Relaxed point defects in Zr3N2 (R-3c)

Each is one defect in a periodic cell, named by the atoms that it adds and removes. Nearby atoms may have rearranged, and its site needn't be the most stable one. Unless it was free, the lattice is the bulk crystal's, which may come from another functional.

Cr in place of one N atom (CrN23Zr36, net moment 0.6 μB), relaxed in r2SCAN:
60
Lattice="2.8232 8.1498 -5.2374 8.4696 1.63 5.2374 8.4696 -1.63 -5.2374" pbc="T T T"
Cr 11.291 6.527 -9.064
Zr 7.564 3.236 -6.55
Zr 10.385 4.901 -6.554
Zr 10.323 1.616 -6.549
Zr 7.464 6.529 -6.511
Zr 13.144 6.545 -6.549
N 8.479 4.908 -5.32
N 14.108 4.88 -5.319
N 8.439 1.693 -5.164
N 11.29 6.524 -5.232
N 16.903 6.452 -5.162
N 5.7 6.51 -5.15
Zr 9.599 0.302 -3.898
Zr 6.563 1.57 -3.895
Zr 12.261 1.643 -3.897
Zr 3.767 3.244 -3.909
Zr 9.413 3.342 -3.926
Zr 15.04 3.303 -3.904
Zr 6.67 4.859 -3.919
Zr 12.285 4.9 -3.93
Zr 3.922 6.205 -3.905
Zr 9.394 6.486 -3.92
Zr 14.985 6.476 -3.934
Zr 6.562 8.201 -3.894
Zr 12.191 8.192 -3.902
Zr 17.528 8.159 -3.905
N 5.667 3.234 -2.683
N 11.301 3.278 -2.675
N 16.941 3.26 -2.689
N 8.469 8.151 -2.688
N 14.088 8.159 -2.667
N 5.577 0.035 -2.492
N 11.353 0.041 -2.491
N 2.826 4.815 -2.501
N 8.476 4.887 -2.53
N 14.123 4.893 -2.535
Zr 7.518 -0.03 -1.301
Zr 13.195 -0.024 -1.308
Zr 4.731 1.677 -1.267
Zr 10.384 1.689 -1.257
Zr 7.498 3.248 -1.291
Zr 13.131 3.272 -1.296
Zr 4.745 4.831 -1.269
Zr 10.376 4.847 -1.299
Zr 13.194 6.54 -1.33
Zr 7.535 6.55 -1.315
Zr 1.859 -0.042 -1.215
Zr 16.029 1.656 -1.228
Zr 10.306 8.162 -1.231
N 2.868 1.636 -0.063
N 8.475 1.625 -0.053
N 14.087 1.669 -0.072
N 11.272 6.474 -0.079
N 5.675 3.257 0.104
N 11.284 3.268 0.101
Zr 6.642 1.621 1.338
Zr 9.373 3.21 1.349
Zr 9.467 6.509 1.334
Zr 12.21 1.64 1.352
N 8.458 1.624 2.751

V in place of one Zr atom (N24VZr35, net moment 0.4 μB), relaxed in r2SCAN:
60
Lattice="2.8232 8.1498 -5.2374 8.4696 1.63 5.2374 8.4696 -1.63 -5.2374" pbc="T T T"
Zr 9.397 6.556 -9.162
N 11.348 6.508 -7.907
Zr 10.31 1.631 -6.542
Zr 7.557 3.228 -6.549
Zr 10.408 4.944 -6.545
Zr 7.491 6.522 -6.545
V 13.071 6.522 -6.546
N 14.078 4.973 -5.374
N 8.49 4.896 -5.32
N 8.482 1.622 -5.152
N 5.65 6.519 -5.153
N 11.347 6.537 -5.182
N 16.926 6.516 -5.159
Zr 12.296 4.906 -3.956
Zr 15.022 6.495 -3.953
Zr 9.473 -0.014 -3.898
Zr 6.576 1.587 -3.924
Zr 12.221 1.589 -3.921
Zr 3.749 3.304 -3.926
Zr 9.4 3.299 -3.928
Zr 15.044 3.313 -3.939
Zr 6.644 4.884 -3.933
Zr 3.755 6.482 -3.917
Zr 9.397 6.486 -3.929
Zr 6.553 8.182 -3.902
Zr 12.223 8.192 -3.935
N 5.656 3.26 -2.697
N 11.297 3.262 -2.699
N 16.941 3.27 -2.699
N 8.457 8.159 -2.694
N 14.118 8.155 -2.7
N 14.122 4.892 -2.554
N 11.256 -0.076 -2.482
N 5.666 -0.002 -2.532
N 2.834 4.9 -2.533
N 8.478 4.897 -2.538
Zr 1.908 -0.039 -1.3
Zr 7.586 -0.049 -1.306
Zr 13.151 -0.047 -1.294
Zr 10.384 1.646 -1.299
Zr 4.737 1.671 -1.302
Zr 16.023 1.674 -1.31
Zr 7.487 3.272 -1.305
Zr 13.13 3.253 -1.314
Zr 10.379 4.846 -1.309
Zr 4.738 4.877 -1.314
Zr 7.505 6.572 -1.322
Zr 13.2 6.562 -1.316
Zr 10.296 8.151 -1.307
N 2.83 1.633 -0.064
N 8.48 1.625 -0.08
N 14.124 1.627 -0.079
N 11.293 6.523 -0.08
N 5.642 3.268 0.082
N 11.301 3.262 0.082
Zr 6.636 1.635 1.313
Zr 12.291 1.639 1.316
Zr 9.395 3.223 1.314
Zr 9.46 6.526 1.31
N 8.47 1.629 2.703

V in place of one N atom (N23VZr36), relaxed in r2SCAN:
60
Lattice="2.8232 8.1498 -5.2374 8.4696 1.63 5.2374 8.4696 -1.63 -5.2374" pbc="T T T"
V 11.287 6.527 -9.054
Zr 7.568 3.236 -6.552
Zr 10.392 4.897 -6.558
Zr 13.145 6.551 -6.553
Zr 10.326 1.614 -6.547
Zr 7.462 6.523 -6.515
N 8.48 4.91 -5.321
N 14.107 4.88 -5.319
N 8.438 1.702 -5.169
N 16.894 6.444 -5.167
N 5.71 6.507 -5.154
N 11.289 6.526 -5.23
Zr 9.608 0.318 -3.902
Zr 6.568 1.559 -3.893
Zr 12.262 1.649 -3.896
Zr 3.773 3.24 -3.908
Zr 9.416 3.342 -3.927
Zr 15.041 3.304 -3.903
Zr 6.67 4.854 -3.917
Zr 12.286 4.902 -3.929
Zr 3.935 6.191 -3.908
Zr 9.392 6.486 -3.918
Zr 14.983 6.479 -3.932
Zr 6.553 8.202 -3.889
Zr 12.187 8.193 -3.9
Zr 17.506 8.155 -3.909
N 5.673 3.226 -2.683
N 11.304 3.285 -2.675
N 16.943 3.261 -2.691
N 8.467 8.152 -2.69
N 14.079 8.158 -2.666
N 5.566 0.035 -2.488
N 11.359 0.049 -2.488
N 2.831 4.804 -2.499
N 8.478 4.887 -2.53
N 14.123 4.894 -2.534
Zr 7.512 -0.03 -1.303
Zr 13.193 -0.021 -1.305
Zr 4.733 1.678 -1.267
Zr 10.383 1.693 -1.262
Zr 7.5 3.249 -1.291
Zr 13.13 3.274 -1.297
Zr 4.75 4.831 -1.272
Zr 10.377 4.847 -1.301
Zr 13.194 6.538 -1.327
Zr 7.532 6.552 -1.315
Zr 1.856 -0.041 -1.211
Zr 16.028 1.655 -1.224
Zr 10.306 8.163 -1.225
N 2.875 1.636 -0.067
N 8.477 1.625 -0.055
N 14.081 1.673 -0.076
N 11.27 6.469 -0.081
N 5.677 3.258 0.102
N 11.281 3.267 0.098
Zr 6.64 1.62 1.338
Zr 9.371 3.211 1.35
Zr 9.473 6.516 1.338
Zr 12.203 1.638 1.354
N 8.455 1.624 2.75

Ni in place of one Zr atom (N24NiZr35), relaxed in r2SCAN:
60
Lattice="2.8232 8.1498 -5.2374 8.4696 1.63 5.2374 8.4696 -1.63 -5.2374" pbc="T T T"
N 11.204 6.49 -7.996
Zr 7.556 3.233 -6.552
Ni 13.659 6.525 -6.554
Zr 10.311 1.636 -6.546
Zr 10.418 4.979 -6.54
Zr 7.467 6.521 -6.546
N 14.087 4.982 -5.352
N 8.488 4.89 -5.32
N 8.475 1.618 -5.154
N 5.636 6.511 -5.154
N 16.901 6.51 -5.164
N 11.198 6.546 -5.094
Zr 17.802 8.186 -3.955
Zr 9.452 -0.044 -3.913
Zr 6.56 1.587 -3.927
Zr 12.221 1.603 -3.94
Zr 3.731 3.307 -3.92
Zr 9.383 3.285 -3.924
Zr 15.05 3.301 -3.928
Zr 6.62 4.877 -3.934
Zr 12.276 4.925 -3.945
Zr 3.724 6.503 -3.929
Zr 9.331 6.478 -3.899
Zr 15.02 6.484 -3.939
Zr 6.553 8.189 -3.921
Zr 12.191 8.166 -3.924
N 5.647 3.258 -2.695
N 11.288 3.263 -2.704
N 16.942 3.268 -2.697
N 8.433 8.165 -2.694
N 14.105 8.157 -2.702
N 11.266 -0.081 -2.513
N 5.664 -0.003 -2.533
N 8.457 4.878 -2.532
N 14.117 4.885 -2.547
N 2.845 4.95 -2.517
Zr 7.598 -0.093 -1.315
Zr 13.151 -0.033 -1.308
Zr 10.399 1.65 -1.317
Zr 4.729 1.663 -1.302
Zr 16.023 1.672 -1.313
Zr 7.491 3.255 -1.303
Zr 13.124 3.26 -1.315
Zr 10.369 4.846 -1.308
Zr 4.756 4.868 -1.3
Zr 7.504 6.559 -1.313
Zr 13.183 6.562 -1.316
Zr 10.287 8.148 -1.307
N 2.823 1.641 -0.075
N 8.493 1.565 -0.099
N 14.106 1.639 -0.087
N 11.28 6.521 -0.076
N 5.64 3.263 0.076
N 11.291 3.259 0.08
Zr 6.625 1.643 1.31
Zr 12.266 1.641 1.316
Zr 9.382 3.217 1.308
Zr 9.447 6.517 1.31
N 8.461 1.623 2.697
Zr 10.361 1.586 3.937

Ni in place of one N atom (N23NiZr36), relaxed in r2SCAN:
60
Lattice="2.8232 8.1498 -5.2374 8.4696 1.63 5.2374 8.4696 -1.63 -5.2374" pbc="T T T"
Ni 11.284 6.521 -8.234
Zr 10.318 1.615 -6.564
Zr 7.559 3.223 -6.544
Zr 10.395 4.838 -6.47
Zr 7.473 6.503 -6.546
Zr 13.197 6.575 -6.468
N 8.468 4.908 -5.315
N 14.113 4.866 -5.315
N 8.439 1.646 -5.162
N 5.695 6.536 -5.161
N 11.289 6.521 -5.16
N 16.933 6.475 -5.156
Zr 9.59 0.205 -3.98
Zr 3.863 6.266 -3.983
Zr 17.604 8.194 -3.98
Zr 6.574 1.572 -3.898
Zr 12.246 1.649 -3.917
Zr 3.769 3.252 -3.928
Zr 9.407 3.321 -3.935
Zr 15.036 3.304 -3.921
Zr 6.654 4.867 -3.932
Zr 12.288 4.904 -3.92
Zr 9.396 6.475 -3.916
Zr 15.004 6.485 -3.936
Zr 6.57 8.195 -3.899
Zr 12.188 8.187 -3.911
N 5.67 3.23 -2.707
N 11.297 3.285 -2.696
N 16.943 3.265 -2.701
N 14.086 8.146 -2.685
N 8.464 8.154 -2.694
N 5.594 0.01 -2.516
N 11.322 0.041 -2.528
N 2.846 4.839 -2.533
N 8.469 4.881 -2.532
N 14.127 4.893 -2.535
Zr 13.193 -0.023 -1.322
Zr 4.722 1.682 -1.302
Zr 10.366 1.694 -1.31
Zr 16.018 1.673 -1.304
Zr 7.486 3.258 -1.302
Zr 13.128 3.264 -1.311
Zr 4.757 4.849 -1.314
Zr 10.372 4.855 -1.306
Zr 13.203 6.535 -1.322
Zr 7.543 6.558 -1.309
Zr 10.292 8.153 -1.301
Zr 7.467 -0.005 -1.22
N 2.872 1.624 -0.082
N 8.482 1.637 -0.067
N 14.09 1.671 -0.082
N 11.265 6.487 -0.087
N 5.657 3.27 0.079
N 11.276 3.259 0.074
Zr 6.635 1.626 1.315
Zr 12.216 1.637 1.322
Zr 9.373 3.214 1.321
Zr 9.462 6.522 1.334
N 8.457 1.63 2.72
Zr 10.365 1.579 3.934
